Relaxed structures: amorphous Al45Mg36Si19 oxide

A learned potential made each cell by melting and quenching, and set its density. DFT then relaxed only the atoms.

A cell of the glass (Al14Mg12O45Si6), relaxed in r2SCAN:
77
Lattice="9.774 0 0 0 9.774 0 0 0 9.774" pbc="T T T"
Al 8.136 1.081 0.248
O 2.628 1.108 0.402
O 7.75 2.811 0.364
O 3.118 4.1 0.465
O 5.76 4.609 0.45
Al 1.454 9.607 0.74
O 9.726 0.716 0.942
O 4.011 6.623 0.997
Mg 1.741 2.818 1.133
Si 4.283 5.03 1.07
O 9.432 7.833 1.119
O 7.17 0.109 1.352
O 0.166 4.037 1.641
Mg 6.621 3.715 2.116
O 4.759 9.259 2.278
O 2.03 9.15 2.362
Mg 8.821 9.259 2.416
Si 6.076 0.429 2.504
O 5.709 2 2.499
O 4.584 4.621 2.621
Si 3.444 8.83 3.143
O 2.158 2.744 3.167
Mg 4.117 2.799 3.236
Al 0.376 4.631 3.286
O 9.159 6.1 3.553
Mg 1.711 0.94 3.726
O 3.528 7.305 3.662
O 6.912 0.002 3.808
O 9.554 0.757 3.887
Mg 5.137 6.015 3.882
O 6.834 4.716 3.955
O 9.106 3.464 4.148
O 3.323 0.105 4.373
Si 7.845 5.943 4.433
O 6.782 7.183 4.379
O 1.768 5.072 4.499
Si 9.375 2.055 4.825
O 4.083 2.96 5.106
Al 2.71 6.533 5.08
Al 2.4 3.486 5.156
Al 6.784 8.764 5.209
O 1.091 2.192 5.567
O 4.281 5.91 5.64
Mg 7.155 3.75 5.745
O 8.188 1.998 5.993
O 8.147 5.556 6.008
O 2.083 7.841 6.046
O 8.297 8.894 6.117
Mg 3.544 9.337 6.228
O 5.49 9.142 6.286
Mg 0.413 8.408 6.783
Mg 4.315 2.763 7.005
O 2.454 3.634 7.004
Al 8.481 0.592 7.066
Al 5.002 5.814 7.221
O 5.812 4.158 7.271
O 0.406 0.548 7.459
O 3.082 1.124 7.453
Al 1.472 2.04 7.478
Al 7.96 6.149 7.681
O 6.354 6.847 7.765
Mg 6.159 8.801 8.096
O 3.592 6.169 8.213
O 9.206 7.354 8.197
O 7.546 0.447 8.494
Mg 2.21 4.709 8.597
O 8.037 4.675 8.633
O 5.204 2.156 8.785
O 0.771 2.999 8.893
Al 3.94 0.935 9.032
Al 6.435 3.558 8.968
O 4.396 8.976 8.982
Al 3.511 7.495 9.357
O 1.749 8.112 9.448
O 0.696 5.623 9.477
Si 0.306 7.178 9.611
Al 9.347 4.061 9.721

A cell of the glass (Al16Mg12O48Si6), relaxed in r2SCAN:
82
Lattice="9.9684 0 0 0 9.9684 0 0 0 9.9684" pbc="T T T"
O 4.757 5.353 0.215
O 6.693 3.718 0.345
O 8.378 5.999 0.324
Al 9.623 2.393 0.416
Al 4.88 7.055 0.434
Mg 0.044 7.569 0.709
O 5.471 0.023 0.846
O 3.995 2.713 0.949
O 8.289 0.927 1.015
Mg 6.389 1.748 1.235
O 1.112 1.951 1.233
Si 7.732 4.724 1.17
Al 5.155 4.177 1.636
O 2.029 4.469 1.649
O 8.771 3.624 1.764
O 0.503 9.163 1.764
Al 2.459 2.652 1.981
O 6.653 5.37 2.219
O 5.165 7.657 2.159
Si 4.92 9.326 2.249
O 3.369 9.648 2.315
Al 8.936 9.868 2.403
O 5.945 2.887 2.848
Al 1.882 8.975 2.787
O 4.223 5.152 2.903
O 8.341 8.292 2.892
Al 2.466 5.536 3.051
O 2.058 7.261 3.24
Al 5.558 6.323 3.439
Mg 7.98 2.988 3.505
O 5.709 9.939 3.502
O 8.356 1.024 3.688
O 2.764 2.148 3.688
O 1.468 4.878 4.371
O 1.493 9.777 4.373
Mg 4.769 2.444 4.515
Al 8.249 7.606 4.472
Al 7.012 0.327 4.646
O 8.699 4.352 4.724
O 6.915 6.444 4.664
Si 2.065 1.261 4.923
O 4.462 6.763 4.922
Si 0.072 5.146 5.142
O 9.774 6.802 5.107
Mg 1.724 7.728 5.308
O 7.488 8.846 5.513
O 4.027 4.042 5.593
O 6.295 1.601 5.655
O 3.439 0.876 5.814
O 1.185 2.169 5.932
Si 4.204 5.589 6.054
Mg 7.389 5.039 6.205
Mg 5.999 7.661 6.195
Mg 2.23 3.92 6.595
O 0.33 4.662 6.706
O 2.816 6.012 6.802
O 5.532 5.701 7.014
O 2.264 8.744 6.981
Si 3.478 9.81 7.098
O 4.888 8.984 7.216
Mg 9.606 2.76 7.344
O 7.635 3.362 7.327
Al 6.489 2.004 7.388
O 8.011 6.334 7.637
O 5.134 2.789 8.192
Mg 2.539 7.272 8.34
Mg 9.576 5.443 8.367
O 6.725 0.555 8.524
O 3.625 0.665 8.543
Mg 5.826 4.532 8.645
O 2.545 3.619 8.66
O 9.42 1.465 8.786
Al 3.72 2.393 9.116
Al 7.743 7.232 9.079
Al 5.166 9.351 9.073
Al 8.321 0.241 9.282
O 0.029 3.865 9.403
O 6.177 7.793 9.415
O 8.846 8.537 9.386
O 1.18 6.292 9.454
O 3.758 8.106 9.6
Al 1.604 4.559 9.868

A cell of the glass (Al14Mg12O47Si7), relaxed in r2SCAN:
80
Lattice="9.9274 0 0 0 9.9274 0 0 0 9.9274" pbc="T T T"
Al 0.985 2.183 0.147
O 2.723 1.448 0.196
O 3.751 8.54 0.35
Mg 8.406 3.523 0.502
Al 6.826 5.865 0.473
O 1.356 6.146 0.622
O 8.538 5.546 0.735
O 9.27 8.354 0.812
Mg 3.86 3.327 0.945
O 5.99 9.785 0.971
O 7.753 1.906 1.283
Al 9.686 6.725 1.307
Mg 3.191 6.928 1.368
Mg 3.838 0.287 1.635
Si 6.399 1.228 1.767
O 4.976 2.022 1.764
O 0.567 2.38 1.832
Mg 9.852 0.284 1.954
O 6.112 5.955 2.065
O 1.8 9.508 2.256
O 2.91 4.042 2.645
O 9.712 6.955 3.016
Al 1.404 3.183 3.112
O 6.608 0.764 3.312
O 2.42 7.093 3.304
O 4.029 9.156 3.362
Si 2.472 8.75 3.536
Si 6.397 6.198 3.641
O 0.285 4.424 3.709
O 9.324 0.287 3.914
O 6.794 7.7 4.016
Al 0.985 6.178 4.105
Al 3.669 4.594 4.165
O 1.828 1.975 4.446
O 7.515 5.253 4.428
O 5.044 5.63 4.366
Mg 5.678 9.322 4.4
Al 7.822 1.064 4.538
Mg 8.737 7.94 4.487
Al 8.865 4.186 4.804
O 7.816 2.781 4.909
O 4.416 3.152 4.873
O 1.766 9.189 4.967
Al 0.685 0.675 5.081
O 2.278 5.095 5.147
Mg 6.127 3.988 5.362
Al 3.331 1.968 5.485
O 0.226 6.892 5.533
O 7.168 9.842 5.647
O 4.269 0.458 5.82
O 9.743 3.984 6.391
O 9.746 1.23 6.48
Al 1.568 4.333 6.576
O 2.568 2.848 6.933
Mg 1.486 7.49 6.896
O 3.595 7.858 7.06
Si 4.004 9.434 7.143
O 5.693 4.668 7.229
Al 9.11 2.587 7.378
Mg 7.032 0.398 7.455
O 7.257 2.512 7.68
O 1.799 5.564 7.847
O 2.853 0.392 7.871
Mg 4.726 6.309 8.047
O 5.343 9.496 8.085
Si 6.085 3.518 8.313
Al 3.159 2.082 8.469
O 0.79 8.345 8.5
O 8.119 9.339 8.572
O 4.77 2.672 8.752
O 9.662 2.915 9.011
Si 9.481 9.076 9.276
Si 2.141 5.266 9.414
O 6.058 7.063 9.37
Mg 2.145 9.44 9.524
O 2.148 3.643 9.616
O 6.612 4.231 9.675
O 3.701 5.632 9.738
Al 5.466 8.69 9.688
O 0.362 0.488 9.871

A cell of the glass (Al16Mg12O48Si6), relaxed in r2SCAN:
82
Lattice="9.9684 0 0 0 9.9684 0 0 0 9.9684" pbc="T T T"
Mg 4.458 5.779 0.146
O 8.238 8.85 0.365
Mg 0.98 1.651 0.637
O 5.726 7.732 0.649
Al 7.802 0.793 0.694
O 6.363 1.851 0.806
Al 8.909 3.648 0.949
O 3.937 9.785 0.916
Al 1.166 5.944 1.016
O 2.735 5.249 1.195
O 5.05 4.133 1.311
O 2.919 2.163 1.353
Si 7.112 8.255 1.425
O 8.977 1.869 1.592
O 0.759 7.569 1.591
O 9.898 4.993 1.811
Al 3.435 3.797 1.917
Al 6.312 3.139 2.063
O 1.147 0.369 2.244
O 7.663 4.222 2.165
O 6.872 9.676 2.151
Al 3.001 0.52 2.286
O 7.557 7.062 2.43
Al 8.544 5.598 2.785
Al 1.037 8.677 2.881
O 2.794 8.711 3.12
Mg 9.636 1.448 3.425
O 6.335 2.453 3.725
O 3.638 3.869 3.668
O 3.811 0.975 3.819
Mg 6.024 0.183 3.88
O 5.171 8.237 4.181
Si 3.584 8.127 4.43
O 0.179 8.381 4.38
O 8.803 5.933 4.463
O 8.289 0.586 4.554
O 2.874 6.647 4.588
Mg 6.887 7.119 4.555
O 1.134 1.478 4.773
Mg 4.684 2.5 4.784
O 8.897 3.047 4.932
Al 2.982 4.911 4.866
Mg 0.644 6.497 5.122
Al 2.689 0.845 5.238
Al 7.41 2.011 5.297
O 1.362 4.43 5.265
Al 8.913 9.169 5.446
Al 0.545 2.893 5.654
O 6.455 5.601 5.74
O 3.036 9.099 5.714
O 5.954 1.014 5.761
Mg 8.197 4.699 5.882
O 7.44 8.374 5.872
O 3.21 2.183 6.264
O 4.116 4.706 6.282
Si 5.287 5.833 6.805
O 4.75 7.338 6.814
Mg 5.905 9.234 6.811
O 7.383 3.146 7.032
O 1.381 6.705 6.951
O 9.662 9.485 6.999
O 0.166 2.113 7.291
O 9.602 4.717 7.399
Mg 2.942 7.822 7.384
Al 3.46 3.436 7.461
Si 0.991 5.482 7.957
Si 9.775 0.676 8.076
O 2.235 4.452 8.169
Al 9.015 3.203 8.326
O 5.612 5.309 8.327
O 4.745 2.855 8.513
Al 6.346 3.642 8.455
O 5.168 9.63 8.693
O 8.443 1.199 8.903
O 0.843 0.151 9.226
O 0.633 6.313 9.335
O 3.525 7.541 9.328
O 7.763 3.855 9.479
O 0.211 3.243 9.731
Mg 0.133 8.292 9.815
Mg 4.681 1.433 9.859
Si 4.555 8.672 9.853

A cell of the glass (Al14Mg12O45Si6), relaxed in r2SCAN:
77
Lattice="9.774 0 0 0 9.774 0 0 0 9.774" pbc="T T T"
O 2.602 1.656 0.13
Mg 7.142 7.227 0.095
Al 4.525 5.3 0.23
O 8.81 8.237 0.164
O 0.391 3.185 0.333
O 5.749 3.889 0.276
O 1.518 9.142 0.436
Si 0.56 7.832 0.532
O 3.618 6.827 0.614
Mg 4.589 2.338 0.687
O 3.128 4.075 0.659
O 5.941 8.84 0.682
O 8.277 1.315 0.789
O 5.902 6.224 1.217
Si 9.238 2.413 1.557
Al 4.724 7.724 1.639
Al 6.952 0.322 1.67
O 0.647 6.955 1.909
Mg 2.202 0.649 1.977
O 5.679 1.427 2.092
Mg 6.463 4.509 2.112
O 8.323 3.589 2.222
O 3.479 8.977 2.304
O 0.572 1.883 2.584
O 7.717 9.187 2.869
O 3.163 2.058 3.062
O 5.027 7.477 3.43
Al 4.826 2.011 3.502
Si 0.877 6.565 3.47
O 5.567 3.622 3.715
O 7.35 5.581 3.745
Al 8.555 4.347 3.847
O 0.446 4.98 3.787
Al 3.413 8.169 3.832
Mg 1.735 3.072 3.923
O 2.451 6.63 3.908
O 0.104 7.701 4.337
Al 8.424 8.759 4.337
Al 6.179 6.675 4.454
O 8.056 3.044 4.989
O 5.386 1.518 5.144
O 2.911 9.074 5.211
Al 6.243 3.106 5.273
O 7.188 7.868 5.311
O 9.067 0.228 5.379
O 2.896 3.834 5.6
Mg 3.118 5.763 5.635
O 5.076 6.117 5.707
O 0.839 2.512 5.84
Al 8.976 1.836 5.981
Mg 0.995 8.904 6.034
Mg 4.152 0.399 6.181
Si 2.223 2.841 6.666
O 1.895 6.816 6.801
O 6.134 3.827 6.861
Al 7.527 7.798 7.031
O 9.275 7.789 7.127
O 3.03 1.565 7.191
Al 5.62 5.459 7.238
O 9.454 5.201 7.339
Si 0.465 6.548 7.55
O 8.39 2.088 7.672
O 0.863 0.19 7.773
O 6.951 9.181 7.937
O 6.828 6.506 7.988
O 1.781 3.535 8.126
Mg 9.54 3.565 8.173
O 4.221 5.535 8.243
O 3.821 9.032 8.263
Mg 6.554 2.786 8.463
Mg 8.835 0.176 8.645
Al 2.347 0.338 8.639
Mg 3.041 7.115 8.559
Al 5.467 9.509 8.844
O 5.374 1.413 8.957
O 1.025 6.769 9.113
Si 2.029 3.184 9.721

A cell of the glass (Al16Mg12O48Si6), relaxed in r2SCAN:
82
Lattice="9.9684 0 0 0 9.9684 0 0 0 9.9684" pbc="T T T"
Mg 0.476 4.276 0.164
O 6.386 7.331 0.312
Al 0.636 7.552 0.408
O 1.876 2.792 0.638
O 6.25 4.213 0.837
O 1.644 6.141 0.818
Al 3.478 9.039 0.751
O 7.806 1.531 1.175
O 3.832 4.91 1.196
O 8.912 5.215 1.311
O 2.973 0.517 1.489
O 3.975 7.553 1.723
Mg 7.757 3.557 1.832
Si 2.978 6.132 1.789
Al 5.918 7.818 1.938
O 9.725 7.864 1.935
Si 2.165 1.817 1.983
O 6.124 9.522 2.068
Mg 4.919 3.586 2.252
Si 7.029 0.839 2.472
Al 8.776 6.46 2.615
O 0.807 1.402 2.773
O 6.117 2.094 2.974
O 3.178 2.611 3.035
O 6.992 6.898 3.003
Mg 9.964 9.516 2.979
O 2.489 6.072 3.363
O 8.234 0.457 3.524
O 5.339 4.824 3.734
O 8.296 3.632 3.779
O 9.564 5.975 4.126
Mg 9.415 2.023 4.244
Al 5.883 6.358 4.527
Al 1.179 6.692 4.483
O 0.799 8.428 4.526
Mg 6.324 3.152 4.622
Al 3.229 2.05 4.778
O 5.232 8.205 4.825
O 3.289 0.318 4.894
Mg 3.722 4.666 4.873
Al 8.461 4.773 5.205
O 2.11 3.39 5.36
O 4.598 2.809 5.567
O 7.235 6.087 5.654
Si 4.305 9.322 5.7
O 0.201 1.132 5.822
Al 0.186 9.35 5.905
O 1.91 5.876 6.015
O 4.749 5.92 5.95
Mg 6.804 8.772 6.071
O 7.42 3.494 6.163
O 9.774 4.339 6.331
O 5.466 0.221 6.438
Si 1.386 4.344 6.469
O 8.582 8.883 6.54
O 3.414 8.576 6.905
Al 6.053 5.932 7.224
Mg 3.43 6.618 7.195
Mg 5.353 2.022 7.314
O 0.861 8.778 7.423
O 6.188 7.681 7.644
Mg 0.341 1.75 7.735
Al 7.887 3.521 7.864
O 1.833 3.923 7.991
Al 2.314 9.374 8.126
O 2.309 1.162 8.19
Al 9.099 8.836 8.247
O 7.163 5.065 8.287
O 6.996 2.078 8.357
O 4.618 5.764 8.483
O 9.505 0.464 8.944
O 4.387 3.016 8.944
O 9.31 3.217 8.883
Al 2.713 2.666 8.98
Si 6.055 8.422 9.077
O 7.328 9.411 9.07
O 9.311 7.342 9.223
Al 7.944 1.109 9.436
O 4.643 9.136 9.425
Al 4.96 4.549 9.68
Mg 7.809 6.007 9.818
O 2.035 8.568 9.771
